Relaxed crystal structures

Ba7Cu8HgSi16O48 (C2), relaxed in HSE06:
{"group": "C2", "cell": {"a": 14.666, "b": 19.848, "c": 9.946, "beta": 129.98}, "sites": [["Ba", "2a", 0, 0, 0], ["Ba", "2a", 0, 0.2433, 0], ["Ba", "2a", 0, 0.4987, 0], ["Ba", "2a", 0, 0.7509, 0], ["Ba", "2b", 0, 0.0103, 0.5], ["Ba", "2b", 0, 0.2587, 0.5], ["Ba", "2b", 0, 0.761, 0.5], ["Cu", "4c", 0.1239, 0.627, 0.3904], ["Cu", "4c", 0.1299, 0.8795, 0.8751], ["Cu", "4c", 0.1306, 0.3769, 0.8862], ["Cu", "4c", 0.1352, 0.1302, 0.3877], ["Hg", "2b", 0, 0.4919, 0.5], ["Si", "4c", 0.2358, 0.4887, 0.4951], ["Si", "4c", 0.2446, 0.6284, 0.2258], ["Si", "4c", 0.2459, 0.0163, 0.9914], ["Si", "4c", 0.246, 0.3787, 0.2786], ["Si", "4c", 0.2473, 0.3788, 0.7256], ["Si", "4c", 0.247, 0.7396, 0.0025], ["Si", "4c", 0.2477, 0.1279, 0.2168], ["Si", "4c", 0.2499, 0.7662, 0.4959], ["O", "4c", 0.116, 0.5278, 0.4333], ["O", "4c", 0.1236, 0.9756, 0.9007], ["O", "4c", 0.1255, 0.3986, 0.6882], ["O", "4c", 0.1289, 0.1126, 0.1905], ["O", "4c", 0.1298, 0.607, 0.2051], ["O", "4c", 0.1307, 0.2262, 0.3518], ["O", "4c", 0.1318, 0.7826, 0.8494], ["O", "4c", 0.1331, 0.7223, 0.3521], ["O", "4c", 0.1342, 0.8987, 0.6873], ["O", "4c", 0.1347, 0.3565, 0.0819], ["O", "4c", 0.1365, 0.1479, 0.5806], ["O", "4c", 0.137, 0.2826, 0.8474], ["O", "4c", 0.1374, 0.8634, 0.0748], ["O", "4c", 0.1376, 0.65, 0.5895], ["O", "4c", 0.141, 0.4706, 0.9365], ["O", "4c", 0.1549, 0.0357, 0.4448], ["O", "4c", 0.1982, 0.4406, 0.3313], ["O", "4c", 0.2047, 0.6916, 0.0897], ["O", "4c", 0.2109, 0.1894, 0.0792], ["O", "4c", 0.2127, 0.8171, 0.5829], ["O", "4c", 0.2132, 0.9403, 0.337], ["O", "4c", 0.2162, 0.3131, 0.6028], ["O", "4c", 0.218, 0.0661, 0.8376], ["O", "4c", 0.2213, 0.5623, 0.8467]]}

Ba7Cu8HgSi16O48 (P1), relaxed in HSE06:
{"group": "P1", "cell": {"a": 9.98, "b": 9.885, "c": 11.217, "alpha": 92.77, "beta": 91.2, "gamma": 90.04}, "sites": [["Hg", "1a", 0.0313, 0.0193, -0.0071], ["Ba", "1a", 0.5074, 0.513, 0.9965], ["Ba", "1a", 0.0088, 0.4863, 0.9943], ["Ba", "1a", 0.5004, 0.0074, 0.9967], ["Ba", "1a", 1.0168, 1.0066, 0.5045], ["Ba", "1a", 0.4967, 0.4973, 0.4954], ["Ba", "1a", -0.0002, 0.513, 0.4992], ["Ba", "1a", 0.5107, 0.0035, 0.5027], ["Cu", "1a", 0.752, 0.2364, 0.1241], ["Cu", "1a", 0.2478, 0.744, 0.1267], ["Cu", "1a", 0.7521, 0.2511, 0.365], ["Cu", "1a", 0.2531, 0.7467, 0.3664], ["Cu", "1a", 0.2597, 0.2461, 0.8723], ["Cu", "1a", 0.2523, 0.2797, 0.6307], ["Cu", "1a", 0.768, 0.7938, 0.8773], ["Cu", "1a", 0.7486, 0.7376, 0.6313], ["Si", "1a", 0.0312, 0.2425, 0.2386], ["Si", "1a", 0.2502, 0.023, 0.2453], ["Si", "1a", 0.2525, 0.4677, 0.2429], ["Si", "1a", 0.4768, 0.2448, 0.2457], ["Si", "1a", 0.528, 0.7481, 0.2478], ["Si", "1a", 0.7513, 0.5206, 0.2431], ["Si", "1a", 0.7535, 0.9691, 0.2568], ["Si", "1a", 0.9753, 0.7441, 0.252], ["Si", "1a", 0.9801, 0.2483, 0.7488], ["Si", "1a", 0.2694, 0.9841, 0.7452], ["Si", "1a", 0.7514, 0.0385, 0.7376], ["Si", "1a", 0.0353, 0.7728, 0.7578], ["Si", "1a", 0.7625, 0.4887, 0.7596], ["Si", "1a", 0.4846, 0.7584, 0.7577], ["Si", "1a", 0.5336, 0.2739, 0.7485], ["Si", "1a", 0.2441, 0.5439, 0.7643], ["O", "1a", 0.1281, 0.1238, 0.2893], ["O", "1a", 0.3796, 0.3733, 0.282], ["O", "1a", 0.1288, 0.3654, 0.1978], ["O", "1a", 0.3765, 0.117, 0.207], ["O", "1a", 0.6268, 0.6212, 0.2051], ["O", "1a", 0.8772, 0.8692, 0.2202], ["O", "1a", 0.6261, 0.8742, 0.2938], ["O", "1a", 0.8787, 0.617, 0.2861], ["O", "1a", 0.8727, 0.3689, 0.7767], ["O", "1a", 0.4165, 0.9092, 0.7426], ["O", "1a", 0.6435, 0.1585, 0.7123], ["O", "1a", 0.103, 0.6267, 0.7899], ["O", "1a", 0.9003, 0.1054, 0.721], ["O", "1a", 0.1561, 0.8688, 0.715], ["O", "1a", 0.6155, 0.4173, 0.781], ["O", "1a", 0.3649, 0.6534, 0.7859], ["O", "1a", 0.9497, 0.188, 0.1177], ["O", "1a", 0.2028, 0.9363, 0.1258], ["O", "1a", 0.7889, 0.4292, 0.1249], ["O", "1a", 0.44, 0.7843, 0.1313], ["O", "1a", 0.5603, 0.2779, 0.1293], ["O", "1a", 0.2902, 0.5522, 0.1293], ["O", "1a", 0.7087, 0.0513, 0.143], ["O", "1a", 0.0611, 0.6985, 0.1377], ["O", "1a", 0.9404, 0.2948, 0.3474], ["O", "1a", 0.2903, 0.9393, 0.3602], ["O", "1a", 0.7092, 0.4407, 0.3579], ["O", "1a", 0.4436, 0.7102, 0.3622], ["O", "1a", 0.5605, 0.2111, 0.365], ["O", "1a", 0.2141, 0.5541, 0.3623], ["O", "1a", 0.7938, 0.061, 0.3751], ["O", "1a", 0.0622, 0.7827, 0.3723], ["O", "1a", 0.0667, 0.2406, 0.8712], ["O", "1a", 0.2522, 0.0504, 0.8782], ["O", "1a", 0.259, 0.44, 0.8697], ["O", "1a", 0.454, 0.2409, 0.8665], ["O", "1a", 0.5769, 0.7627, 0.8772], ["O", "1a", 0.7954, 0.5991, 0.8665], ["O", "1a", 0.734, 0.9853, 0.8689], ["O", "1a", 0.9647, 0.8372, 0.8772], ["O", "1a", 0.0593, 0.2742, 0.6284], ["O", "1a", 0.2619, 0.0829, 0.6355], ["O", "1a", 0.2436, 0.4783, 0.6304], ["O", "1a", 0.4439, 0.2884, 0.6291], ["O", "1a", 0.5549, 0.7181, 0.6341], ["O", "1a", 0.7648, 0.541, 0.6263], ["O", "1a", 0.7308, 0.9299, 0.6274], ["O", "1a", 0.9409, 0.7529, 0.6408]]}
